Relaxed structures from a DFT study of these cases:
- bis(cyclopentadienyl)dimethylhafnium adsorbed on a full inhibitor layer of pyridine (bound by pyridine → C5H4N* + ½ H2; 4.7 per nm²) on bare W(110)
- the reaction [C5H4N]* + HfCp2Me2 → Me* + [C5H4N]Hf(C5H5)2Me* (HfCp2Me2 = bis(cyclopentadienyl)dimethylhafnium) at a full inhibitor layer of pyridine (bound by pyridine → C5H4N* + ½ H2; 4.7 per nm²) on bare W(110)
- the reaction HfCp2Me2 → Hf(C5H5)2Me* + Me* (HfCp2Me2 = bis(cyclopentadienyl)dimethylhafnium) at a full inhibitor layer of pyridine (bound by pyridine → C5H4N* + ½ H2; 4.7 per nm²) on bare W(110)
- bis(cyclopentadienyl)dimethylhafnium adsorbed on a full inhibitor layer of pyridine (bound by pyridine → C5H4N* + ½ H2; 4.7 per nm²), less one molecule per cell, on bare W(110)
- the reaction [C5H4N]* + HfCp2Me2 → Me* + [C5H4N]Hf(C5H5)2Me* (HfCp2Me2 = bis(cyclopentadienyl)dimethylhafnium) at a full inhibitor layer of pyridine (bound by pyridine → C5H4N* + ½ H2; 4.7 per nm²), less one molecule per cell, on bare W(110)
- the reaction HfCp2Me2 → Hf(C5H5)2Me* + Me* (HfCp2Me2 = bis(cyclopentadienyl)dimethylhafnium) at a full inhibitor layer of pyridine (bound by pyridine → C5H4N* + ½ H2; 4.7 per nm²), less one molecule per cell, on bare W(110)

They can include metastable forms and reference structures, such as a clean host or a free molecule. Learned potentials proposed many of the starting structures, and made any amorphous part.

A slab (C42H40HfN6W84), relaxed in r2SCAN+rVV10 with the first 42 atoms held:
173
Lattice="12.9382 0 0 -5.9863 11.47 0 0 0 30" pbc="T T F"
W 3.862 0.273 6
W 11.586 0.819 6
W 6.373 1.365 6
W 1.159 1.912 6
W 8.883 2.458 6
W 3.669 3.004 6
W -1.545 3.55 6
W 6.179 4.096 6
W 0.965 4.643 6
W 8.69 5.189 6
W 3.476 5.735 6
W -1.738 6.281 6
W 5.986 6.827 6
W 0.772 7.374 6
W 8.497 7.92 6
W 3.283 8.466 6
W -1.931 9.012 6
W 5.793 9.558 6
W 0.579 10.104 6
W -4.635 10.651 6
W 3.09 11.197 6
W 0 0 8.235
W 7.724 0.546 8.235
W 2.51 1.092 8.235
W 10.235 1.639 8.235
W 5.021 2.185 8.235
W -0.193 2.731 8.235
W 7.531 3.277 8.235
W 2.317 3.823 8.235
W 10.042 4.37 8.235
W 4.828 4.916 8.235
W -0.386 5.462 8.235
W 7.338 6.008 8.235
W 2.124 6.554 8.235
W -3.09 7.101 8.235
W 4.635 7.647 8.235
W -0.579 8.193 8.235
W 7.145 8.739 8.235
W 1.931 9.285 8.235
W -3.283 9.832 8.235
W 4.441 10.378 8.235
W -0.772 10.924 8.235
W 3.665 3.029 10.446
W 0.975 4.632 10.442
W 3.124 11.172 10.435
W 3.869 0.287 10.495
W 11.585 0.805 10.487
W 6.397 1.36 10.495
W 1.157 1.901 10.472
W 8.882 2.446 10.464
W -1.546 3.55 10.482
W 6.183 4.059 10.469
W 8.68 5.182 10.487
W 3.475 5.737 10.469
W -1.746 6.285 10.464
W 5.993 6.824 10.489
W 0.762 7.393 10.461
W 8.503 7.941 10.472
W 3.298 8.461 10.48
W -1.906 9.016 10.472
W 5.812 9.542 10.46
W 0.578 10.108 10.478
W -4.624 10.629 10.46
W 7.849 0.512 12.637
W 2.479 1.132 12.621
W 2.241 3.853 12.635
W -0.392 5.471 12.622
W 7.304 6.019 12.621
W 2.115 6.597 12.639
W -3.097 7.127 12.642
W 10.26 1.647 12.659
W 4.871 2.251 12.708
W -0.195 2.805 12.676
W 9.971 4.396 12.67
W 4.874 4.926 12.702
W 4.639 7.647 12.654
W -0.578 8.214 12.665
W 7.11 8.697 12.741
W 1.896 9.265 12.7
W -3.242 9.884 12.717
W 4.452 10.369 12.696
W -0.826 10.93 12.703
W 6.924 11.46 12.652
W 7.547 3.31 12.766
C 6.888 1.478 14.212
C 3.781 5.99 14.244
N 5.577 0.937 14.312
N 2.539 5.238 14.324
N -2.664 5.801 14.336
C -1.361 6.425 14.263
C -0.269 1.183 14.421
N 11.495 1.965 14.439
C 2.443 10.1 14.627
C -3.936 9.54 14.715
N 3.775 10.438 14.749
C 4.579 1.822 14.799
C 4.947 3.246 14.842
N 7.69 9.142 14.793
C 7.296 2.643 14.973
C 6.323 3.626 15.165
H 3.723 1.403 15.318
H 4.169 3.865 15.264
H 8.285 2.7 15.406
C 4.172 6.709 15.427
C -0.924 7.155 15.422
H 5.147 7.182 15.409
H 0.078 7.572 15.406
H 10.308 3.339 15.462
H 0.935 4.617 15.498
C 1.818 5.247 15.508
H 8.555 5.44 15.453
C 9.523 5.931 15.493
H 1.455 0.62 15.581
C 0.544 1.21 15.596
C 11.19 2.717 15.556
H 6.501 4.527 15.744
H 0.6 9.896 15.705
C 1.658 10.116 15.796
H 6.018 8.763 15.937
C -3.264 9.828 15.92
H -2.222 10.126 15.865
C 4.312 10.774 15.932
H 5.357 11.056 15.924
C 7.058 9.055 15.972
C 2.202 5.969 16.595
C -2.961 6.593 16.591
C 3.406 6.727 16.557
C -1.686 7.219 16.557
C 0.166 1.878 16.73
C -1.015 2.659 16.703
C 2.217 10.42 17.026
C -3.918 9.751 17.137
C 3.569 10.765 17.097
C 7.682 9.356 17.169
H 5.471 1.818 17.373
H 8.916 4.163 17.412
H 4.401 4.284 17.433
H 3.739 7.272 17.432
H -1.312 7.732 17.436
H 7.923 1.677 17.548
H 1.596 5.922 17.491
H 9.341 6.659 17.465
H 0.776 1.835 17.625
H -1.339 3.228 17.566
H 6.76 5.801 17.559
H 1.605 10.415 17.922
H 4.037 11.05 18.03
H 7.129 9.273 18.095
H -3.396 9.995 18.057
C 5.08 2.321 18.245
C 4.504 3.611 18.27
C 8.813 3.567 18.305
C 8.279 2.264 18.381
C 6.662 5.76 18.65
H 5.743 6.303 18.9
H 7.504 6.33 19.06
C 5.047 1.806 19.568
Hf 6.649 3.716 19.59
C 4.124 3.895 19.6
C 9.174 3.971 19.611
C 8.308 1.861 19.741
H 5.403 0.836 19.88
H 3.694 4.822 19.949
H 9.58 4.933 19.885
H 7.976 0.91 20.129
C 4.449 2.779 20.401
C 8.87 2.916 20.497
H 4.296 2.697 21.465
H 9.014 2.924 21.566
C 6.597 4.46 21.706
H 5.7 5.068 21.871
H 7.469 5.091 21.911
H 6.59 3.675 22.471

A slab (C42H40HfN6W84), relaxed in r2SCAN+rVV10 with the first 42 atoms held:
173
Lattice="12.9382 0 0 -5.9863 11.47 0 0 0 30" pbc="T T F"
W 3.862 0.273 6
W 11.586 0.819 6
W 6.373 1.365 6
W 1.159 1.912 6
W 8.883 2.458 6
W 3.669 3.004 6
W -1.545 3.55 6
W 6.179 4.096 6
W 0.965 4.643 6
W 8.69 5.189 6
W 3.476 5.735 6
W -1.738 6.281 6
W 5.986 6.827 6
W 0.772 7.374 6
W 8.497 7.92 6
W 3.283 8.466 6
W -1.931 9.012 6
W 5.793 9.558 6
W 0.579 10.104 6
W -4.635 10.651 6
W 3.09 11.197 6
W 0 0 8.235
W 7.724 0.546 8.235
W 2.51 1.092 8.235
W 10.235 1.639 8.235
W 5.021 2.185 8.235
W -0.193 2.731 8.235
W 7.531 3.277 8.235
W 2.317 3.823 8.235
W 10.042 4.37 8.235
W 4.828 4.916 8.235
W -0.386 5.462 8.235
W 7.338 6.008 8.235
W 2.124 6.554 8.235
W -3.09 7.101 8.235
W 4.635 7.647 8.235
W -0.579 8.193 8.235
W 7.145 8.739 8.235
W 1.931 9.285 8.235
W -3.283 9.832 8.235
W 4.441 10.378 8.235
W -0.772 10.924 8.235
W 3.663 3.03 10.446
W 0.975 4.632 10.442
W 3.123 11.173 10.435
W 3.869 0.287 10.495
W 11.584 0.804 10.487
W 6.397 1.361 10.494
W 1.156 1.9 10.473
W 8.881 2.445 10.462
W -1.546 3.549 10.482
W 6.182 4.059 10.469
W 8.68 5.182 10.487
W 3.475 5.738 10.47
W -1.746 6.285 10.464
W 5.993 6.824 10.49
W 0.763 7.394 10.461
W 8.504 7.941 10.473
W 3.299 8.462 10.481
W -1.906 9.017 10.472
W 5.811 9.542 10.46
W 0.578 10.109 10.478
W -4.625 10.628 10.459
W 7.846 0.514 12.638
W 2.477 1.129 12.622
W 2.239 3.854 12.636
W -0.391 5.47 12.622
W 7.305 6.019 12.621
W 2.116 6.598 12.639
W -3.094 7.126 12.641
W 10.256 1.647 12.659
W 4.865 2.248 12.704
W -0.195 2.803 12.678
W 9.971 4.395 12.67
W 4.876 4.923 12.702
W 4.641 7.646 12.655
W -0.576 8.214 12.663
W 7.109 8.699 12.741
W 1.898 9.266 12.7
W -3.24 9.882 12.715
W 4.45 10.37 12.699
W -0.826 10.931 12.705
W 6.921 11.46 12.651
W 7.545 3.31 12.768
C 6.891 1.483 14.214
C 3.791 5.993 14.241
N 5.578 0.942 14.314
N 2.542 5.25 14.322
N -2.663 5.797 14.337
C -1.359 6.418 14.265
C -0.273 1.178 14.423
N 11.492 1.961 14.44
C 2.448 10.096 14.628
C -3.932 9.538 14.714
C 4.577 1.828 14.795
C 4.942 3.252 14.836
N 7.693 9.144 14.792
N 3.776 10.443 14.753
C 7.295 2.654 14.967
C 6.319 3.641 15.148
H 3.723 1.411 15.32
H 4.164 3.869 15.26
H 8.28 2.715 15.406
C 4.197 6.697 15.428
C -0.921 7.147 15.425
H 5.178 7.158 15.41
H 0.081 7.564 15.41
H 10.304 3.335 15.462
H 0.937 4.639 15.501
C 1.828 5.257 15.51
H 8.554 5.44 15.452
C 9.523 5.928 15.493
H 1.446 0.607 15.588
C 0.536 1.198 15.601
C 11.185 2.711 15.557
H 6.494 4.543 15.726
H 0.607 9.868 15.703
C 1.663 10.096 15.796
H 6.018 8.773 15.933
C -3.26 9.826 15.919
H -2.218 10.122 15.865
C 4.31 10.778 15.937
H 5.353 11.07 15.931
C 7.06 9.061 15.97
C 2.226 5.965 16.602
C -2.961 6.589 16.591
C 3.439 6.709 16.564
C -1.684 7.213 16.559
C 0.155 1.866 16.735
C -1.023 2.651 16.706
C 2.22 10.395 17.028
C -3.916 9.753 17.135
C 3.568 10.753 17.102
C 7.683 9.361 17.166
H 5.541 1.808 17.295
H 3.784 7.24 17.443
H -1.312 7.727 17.438
H 7.998 1.67 17.544
H 4.385 4.231 17.464
H 8.928 4.184 17.468
H 1.625 5.919 17.501
H 9.34 6.657 17.464
H 0.762 1.821 17.632
H -1.349 3.218 17.569
H 6.701 5.75 17.604
H 1.608 10.375 17.925
H 4.034 11.035 18.037
H 7.128 9.284 18.092
H -3.395 9.998 18.055
C 5.13 2.256 18.187
C 4.508 3.523 18.269
C 8.827 3.569 18.348
C 8.326 2.251 18.392
C 6.615 5.696 18.696
H 5.685 6.213 18.958
H 7.446 6.284 19.104
C 5.104 1.676 19.482
Hf 6.643 3.638 19.603
C 4.111 3.729 19.608
H 5.491 0.704 19.748
C 8.346 1.824 19.744
C 9.157 3.958 19.667
H 3.647 4.622 19.999
H 9.532 4.925 19.966
H 8.034 0.857 20.11
C 4.471 2.586 20.357
C 8.869 2.878 20.528
H 4.315 2.448 21.415
H 8.994 2.871 21.599
C 6.534 4.34 21.73
H 5.615 4.913 21.892
H 7.381 4.995 21.959
H 6.542 3.541 22.48

A slab (C42H40HfN6W84), relaxed in r2SCAN+rVV10 with the first 42 atoms held:
173
Lattice="12.9382 0 0 -5.9863 11.47 0 0 0 30" pbc="T T F"
W 3.862 0.273 6
W 11.586 0.819 6
W 6.373 1.365 6
W 1.159 1.912 6
W 8.883 2.458 6
W 3.669 3.004 6
W -1.545 3.55 6
W 6.179 4.096 6
W 0.965 4.643 6
W 8.69 5.189 6
W 3.476 5.735 6
W -1.738 6.281 6
W 5.986 6.827 6
W 0.772 7.374 6
W 8.497 7.92 6
W 3.283 8.466 6
W -1.931 9.012 6
W 5.793 9.558 6
W 0.579 10.104 6
W -4.635 10.651 6
W 3.09 11.197 6
W 0 0 8.235
W 7.724 0.546 8.235
W 2.51 1.092 8.235
W 10.235 1.639 8.235
W 5.021 2.185 8.235
W -0.193 2.731 8.235
W 7.531 3.277 8.235
W 2.317 3.823 8.235
W 10.042 4.37 8.235
W 4.828 4.916 8.235
W -0.386 5.462 8.235
W 7.338 6.008 8.235
W 2.124 6.554 8.235
W -3.09 7.101 8.235
W 4.635 7.647 8.235
W -0.579 8.193 8.235
W 7.145 8.739 8.235
W 1.931 9.285 8.235
W -3.283 9.832 8.235
W 4.441 10.378 8.235
W -0.772 10.924 8.235
W 0.975 4.628 10.445
W 0.76 7.393 10.45
W 3.124 11.165 10.432
W 3.88 0.284 10.493
W 11.588 0.801 10.484
W 6.396 1.364 10.493
W 1.158 1.903 10.489
W 8.883 2.444 10.452
W 3.657 3.017 10.466
W -1.543 3.548 10.481
W 6.178 4.06 10.459
W 8.679 5.185 10.486
W 3.471 5.727 10.466
W -1.749 6.287 10.463
W 5.996 6.825 10.49
W 8.502 7.943 10.476
W 3.302 8.463 10.478
W -1.911 9.02 10.479
W 5.81 9.549 10.468
W 0.575 10.11 10.471
W -4.614 10.633 10.453
W 7.852 0.5 12.623
W 10.246 1.636 12.624
W -0.39 5.466 12.611
W 7.312 6.012 12.619
W 2.114 6.593 12.618
W 4.651 7.636 12.643
W 2.427 1.123 12.66
W 4.903 2.222 12.721
W -0.241 2.795 12.717
W 2.25 3.856 12.689
W 9.981 4.404 12.662
W 4.863 4.901 12.688
W -3.103 7.129 12.658
W -0.586 8.212 12.652
W 1.872 9.263 12.677
W -3.252 9.908 12.718
W 4.449 10.349 12.739
W -0.819 10.94 12.711
W 6.893 11.439 12.659
W 7.559 3.317 12.753
W 7.121 8.688 12.755
C 7.005 1.495 14.224
C 3.843 6.01 14.228
C -1.336 6.469 14.243
N 2.55 5.364 14.329
N -2.623 5.804 14.335
N 5.688 0.966 14.36
N 11.42 1.873 14.444
C 12.347 0.822 14.519
C 1.784 2.587 14.501
C 2.385 9.972 14.638
H 1.96 1.481 14.661
C -3.88 9.38 14.7
N 7.77 8.921 14.843
N 3.74 10.166 14.777
C 4.748 1.873 14.876
C 7.432 2.694 14.923
C 5.083 3.289 14.868
H 0.797 2.719 14.963
C 6.473 3.718 15.054
H 2.472 3.074 15.197
H 4.332 3.92 15.329
H 3.874 1.468 15.366
H 8.418 2.752 15.363
H 10.451 3.469 15.36
C 4.303 6.698 15.399
C -0.871 7.145 15.422
H 5.322 7.058 15.367
H 0.099 7.632 15.372
C 11.121 2.64 15.546
H 0.874 4.957 15.497
H 8.702 5.259 15.535
C 1.829 5.469 15.503
C 9.647 5.792 15.548
H 6.66 4.626 15.618
H 0.527 9.865 15.699
H -2.116 9.977 15.749
C -0.039 0.563 15.811
C 1.602 9.951 15.806
C -3.141 9.643 15.871
H -5.279 11.255 15.894
C 4.306 10.259 15.985
H 5.375 10.395 15.999
H 6.23 8.359 16.096
C 7.249 8.713 16.06
C 3.552 6.792 16.538
C 2.275 6.172 16.58
C -1.547 7.069 16.606
C -2.78 6.36 16.671
C 11.623 2.363 16.782
C -0.409 1.283 16.915
H 6.88 1.434 16.851
C -3.694 9.471 17.127
C 2.186 10.038 17.058
H -1.267 11.352 17.13
C 7.941 8.98 17.227
C 3.57 10.193 17.152
H 3.941 7.303 17.41
H 2.029 3.076 17.474
H 1.645 6.23 17.459
H -1.14 7.534 17.497
H 11.343 2.981 17.624
H 9.595 6.297 17.593
H 5.326 4.87 17.688
C 6.473 1.087 17.789
C 5.313 0.285 17.936
H 0.01 1.049 17.887
H -3.111 9.684 18.018
H 1.575 9.997 17.952
H 4.074 10.272 18.107
H 6.904 4.225 18.159
H 7.465 8.802 18.183
C 2.393 2.98 18.487
C 5.867 4.338 18.486
H 2.058 0.824 18.938
Hf 4.741 2.455 18.933
H 3.072 5.047 18.992
C 6.975 1.384 19.067
C 5.117 0.068 19.325
C 2.368 1.802 19.277
H 7.834 2.005 19.276
C 2.913 4.027 19.303
H 5.859 5.02 19.347
H -1.668 10.967 19.772
C 6.124 0.781 20.037
C 2.879 2.111 20.558
C 3.224 3.483 20.576
H 6.267 0.788 21.107
H 3.012 1.415 21.372
H 3.635 4.023 21.416

A slab (C42H40HfN6W84, net moment 1 μB), relaxed in r2SCAN+rVV10 with the first 42 atoms held:
173
Lattice="12.9382 0 0 -5.9863 11.47 0 0 0 30" pbc="T T F"
W 3.862 0.273 6
W 11.586 0.819 6
W 6.373 1.365 6
W 1.159 1.912 6
W 8.883 2.458 6
W 3.669 3.004 6
W -1.545 3.55 6
W 6.179 4.096 6
W 0.965 4.643 6
W 8.69 5.189 6
W 3.476 5.735 6
W -1.738 6.281 6
W 5.986 6.827 6
W 0.772 7.374 6
W 8.497 7.92 6
W 3.283 8.466 6
W -1.931 9.012 6
W 5.793 9.558 6
W 0.579 10.104 6
W -4.635 10.651 6
W 3.09 11.197 6
W 0 0 8.235
W 7.724 0.546 8.235
W 2.51 1.092 8.235
W 10.235 1.639 8.235
W 5.021 2.185 8.235
W -0.193 2.731 8.235
W 7.531 3.277 8.235
W 2.317 3.823 8.235
W 10.042 4.37 8.235
W 4.828 4.916 8.235
W -0.386 5.462 8.235
W 7.338 6.008 8.235
W 2.124 6.554 8.235
W -3.09 7.101 8.235
W 4.635 7.647 8.235
W -0.579 8.193 8.235
W 7.145 8.739 8.235
W 1.931 9.285 8.235
W -3.283 9.832 8.235
W 4.441 10.378 8.235
W -0.772 10.924 8.235
W 0.974 4.628 10.447
W 0.759 7.392 10.448
W 3.125 11.165 10.432
W 3.88 0.284 10.492
W 11.589 0.801 10.484
W 6.397 1.363 10.493
W 1.158 1.903 10.489
W 8.883 2.444 10.452
W 3.656 3.017 10.465
W -1.543 3.548 10.482
W 6.178 4.059 10.46
W 8.679 5.185 10.486
W 3.471 5.728 10.466
W -1.75 6.287 10.463
W 5.996 6.825 10.49
W 8.502 7.943 10.476
W 3.303 8.463 10.478
W -1.911 9.019 10.479
W 5.811 9.549 10.467
W 0.576 10.11 10.472
W -4.613 10.633 10.453
W 7.856 0.496 12.628
W 10.247 1.636 12.623
W -0.391 5.467 12.612
W 7.312 6.011 12.62
W 2.114 6.595 12.616
W 4.652 7.636 12.644
W 2.426 1.123 12.661
W 4.901 2.223 12.717
W -0.241 2.795 12.72
W 2.25 3.858 12.687
W 9.983 4.404 12.664
W 4.863 4.902 12.69
W -3.104 7.13 12.657
W -0.588 8.211 12.653
W 1.87 9.263 12.672
W -3.253 9.908 12.719
W 4.45 10.347 12.736
W -0.822 10.94 12.707
W 6.892 11.438 12.658
W 7.559 3.315 12.752
W 7.122 8.688 12.756
C 6.995 1.498 14.219
C 3.84 6.012 14.229
C -1.337 6.473 14.244
N 2.549 5.366 14.329
N -2.622 5.806 14.335
N 5.682 0.965 14.352
N 11.417 1.869 14.446
C 12.341 0.818 14.52
C 1.772 2.589 14.495
C 2.37 10.006 14.626
H 1.952 1.484 14.659
C -3.88 9.387 14.704
N 7.773 8.922 14.844
N 3.726 10.179 14.77
C 4.737 1.87 14.864
C 7.422 2.692 14.924
C 5.072 3.285 14.866
H 0.783 2.717 14.956
C 6.462 3.712 15.064
H 2.454 3.078 15.195
H 4.323 3.912 15.334
H 3.871 1.463 15.367
H 8.406 2.746 15.369
H 10.443 3.462 15.364
C 4.298 6.705 15.397
H 5.316 7.067 15.363
C -0.874 7.155 15.42
H 0.094 7.644 15.371
C 11.115 2.634 15.549
H 0.876 4.952 15.501
H 8.707 5.253 15.537
C 1.829 5.469 15.504
C 9.649 5.791 15.549
H 6.647 4.617 15.632
H 0.505 9.932 15.68
C -0.043 0.559 15.811
H -2.122 9.997 15.757
C 1.581 10.002 15.79
C -3.144 9.655 15.875
H -5.282 11.253 15.893
C 4.29 10.262 15.98
H 5.361 10.379 15.999
H 6.232 8.355 16.096
C 7.25 8.712 16.06
C 3.548 6.799 16.536
C 2.274 6.173 16.581
C -1.553 7.081 16.604
C -2.782 6.366 16.67
C 11.618 2.356 16.784
C -0.411 1.279 16.915
H 6.832 1.516 16.932
C 2.161 10.081 17.045
C -3.699 9.479 17.13
C 3.546 10.212 17.143
C 7.941 8.98 17.229
H -1.323 11.44 17.186
H 3.937 7.31 17.408
H 2.06 3.096 17.528
H 1.649 6.226 17.463
H -1.149 7.551 17.493
H 11.338 2.972 17.628
H 9.594 6.301 17.593
H 5.273 4.868 17.706
H 0.012 1.049 17.886
C 6.438 1.133 17.861
H 1.544 10.058 17.936
C 5.276 0.334 17.996
H -3.119 9.698 18.022
H 4.046 10.286 18.101
H 6.855 4.236 18.183
H 7.464 8.799 18.184
C 5.818 4.358 18.512
C 2.38 2.996 18.555
H 2.035 0.837 18.981
C 6.964 1.374 19.142
Hf 4.725 2.48 19.08
H 3.03 5.062 19.096
C 2.329 1.814 19.337
C 5.101 0.065 19.379
H 7.828 1.983 19.364
C 2.863 4.039 19.394
H 5.819 5.058 19.359
H -1.684 10.955 19.818
C 6.128 0.734 20.098
C 2.789 2.117 20.637
C 3.126 3.491 20.675
H 6.283 0.707 21.166
H 2.897 1.417 21.452
H 3.505 4.027 21.533

A slab (C42H40HfN6W84), relaxed in r2SCAN+rVV10 with the first 42 atoms held:
173
Lattice="12.9382 0 0 -5.9863 11.47 0 0 0 30" pbc="T T F"
W 3.862 0.273 6
W 11.586 0.819 6
W 6.373 1.365 6
W 1.159 1.912 6
W 8.883 2.458 6
W 3.669 3.004 6
W -1.545 3.55 6
W 6.179 4.096 6
W 0.965 4.643 6
W 8.69 5.189 6
W 3.476 5.735 6
W -1.738 6.281 6
W 5.986 6.827 6
W 0.772 7.374 6
W 8.497 7.92 6
W 3.283 8.466 6
W -1.931 9.012 6
W 5.793 9.558 6
W 0.579 10.104 6
W -4.635 10.651 6
W 3.09 11.197 6
W 0 0 8.235
W 7.724 0.546 8.235
W 2.51 1.092 8.235
W 10.235 1.639 8.235
W 5.021 2.185 8.235
W -0.193 2.731 8.235
W 7.531 3.277 8.235
W 2.317 3.823 8.235
W 10.042 4.37 8.235
W 4.828 4.916 8.235
W -0.386 5.462 8.235
W 7.338 6.008 8.235
W 2.124 6.554 8.235
W -3.09 7.101 8.235
W 4.635 7.647 8.235
W -0.579 8.193 8.235
W 7.145 8.739 8.235
W 1.931 9.285 8.235
W -3.283 9.832 8.235
W 4.441 10.378 8.235
W -0.772 10.924 8.235
W 0.973 4.615 10.445
W -1.725 6.261 10.439
W 5.798 9.564 10.444
W 3.877 0.288 10.474
W 11.57 0.799 10.48
W 6.382 1.384 10.517
W 1.151 1.894 10.453
W 8.887 2.446 10.461
W 3.68 3.016 10.469
W -1.552 3.535 10.469
W 6.165 4.1 10.468
W 8.698 5.211 10.506
W 3.454 5.732 10.474
W 5.979 6.825 10.511
W 0.773 7.398 10.456
W 8.489 7.909 10.489
W 3.286 8.476 10.481
W -1.925 8.999 10.492
W 0.584 10.119 10.451
W -4.606 10.626 10.452
W 3.075 11.188 10.473
W 2.59 1.1 12.611
W 10.257 1.603 12.648
W 7.631 3.367 12.633
W 2.245 3.739 12.632
W -0.363 5.436 12.557
W 2.147 6.55 12.625
W 4.624 7.696 12.57
W -0.557 8.198 12.631
W -0.814 10.892 12.636
W 6.928 11.399 12.616
W -0.187 2.724 12.663
W 10.085 4.39 12.658
W -3.037 7.109 12.718
W 7.17 8.757 12.675
W -3.29 9.827 12.682
W 4.446 10.39 12.724
W 7.655 0.584 12.765
W 5.028 2.249 12.817
W 4.853 4.928 12.802
W 7.252 6.041 12.828
W 1.922 9.289 12.754
C -1.199 6.62 14.182
C 6.938 1.992 14.309
N 2.305 4.958 14.339
C 3.414 5.849 14.319
C -4.018 8.169 14.334
C -2.513 11.217 14.318
C -0.282 1.005 14.423
N 11.533 1.842 14.444
N -2.312 5.714 14.39
N 7.632 7.521 14.439
H 3.136 0.822 14.537
H -1.423 11.272 14.624
C 5.058 3.562 14.722
C 7.824 3.063 14.769
C 7.372 4.426 14.8
C 5.958 4.723 14.833
C 2.773 9.531 14.785
N 4.055 10.033 14.779
N 5.541 2.162 14.887
H 0.319 7.786 15.11
H -2.979 10.654 15.125
H 8.783 2.802 15.185
H 4.123 3.689 15.246
H 0.669 4.138 15.339
H 7.999 5.166 15.276
C -0.572 7.207 15.322
H 0.483 10.911 15.392
H 10.446 3.249 15.5
C 1.514 4.806 15.461
C 3.63 6.558 15.54
H -2.408 8.905 15.547
H 1.277 0.168 15.632
C 0.428 0.838 15.648
C 11.238 2.531 15.593
H 5.655 5.437 15.586
H 5.965 7.209 15.624
H 4.346 7.366 15.557
C 6.946 7.64 15.632
C -3.454 8.634 15.569
C -2.665 5.499 15.714
H 5.816 10.51 15.724
H 9.495 4.775 15.888
C 4.806 10.161 15.877
H 2.685 2.462 15.989
C 2.295 9.155 16.048
H 1.307 8.734 16.142
H 8.456 1.015 16.161
C 0.667 11.224 16.412
C 1.822 5.406 16.635
C -0.979 6.972 16.601
C 2.915 6.305 16.676
C -4.141 8.666 16.745
C 7.701 0.61 16.813
C 0.01 1.408 16.821
C -1.074 2.314 16.781
C -2.064 6.082 16.786
C 7.46 8.193 16.759
C 3.105 2.275 16.967
Hf 5.533 1.775 17.131
C 4.314 9.855 17.134
H 2.879 0.064 17.164
C 3.028 9.346 17.211
H -0.443 7.393 17.444
H 7.712 3.569 17.47
H 1.221 5.2 17.511
C 3.207 1.004 17.582
H 6.205 4.488 17.606
H 3.141 6.849 17.584
H -0.932 10.213 17.579
C -0.07 10.864 17.559
H -1.397 2.86 17.659
H 3.761 4.281 17.662
H 6.85 8.222 17.652
H -3.659 8.996 17.66
H 0.527 1.209 17.752
H -2.421 5.82 17.775
C 3.643 3.228 17.854
C 6.701 3.552 17.888
H 4.93 10.016 18.009
C 7.613 0.79 18.205
H 2.583 9.106 18.172
C 6.509 0.046 18.674
H 8.263 1.406 18.807
C 3.762 1.187 18.869
C 4.057 2.554 19.028
H 6.805 3.567 18.978
H 3.948 0.406 19.588
H 0.195 11.462 19.7
H 4.523 3.011 19.887
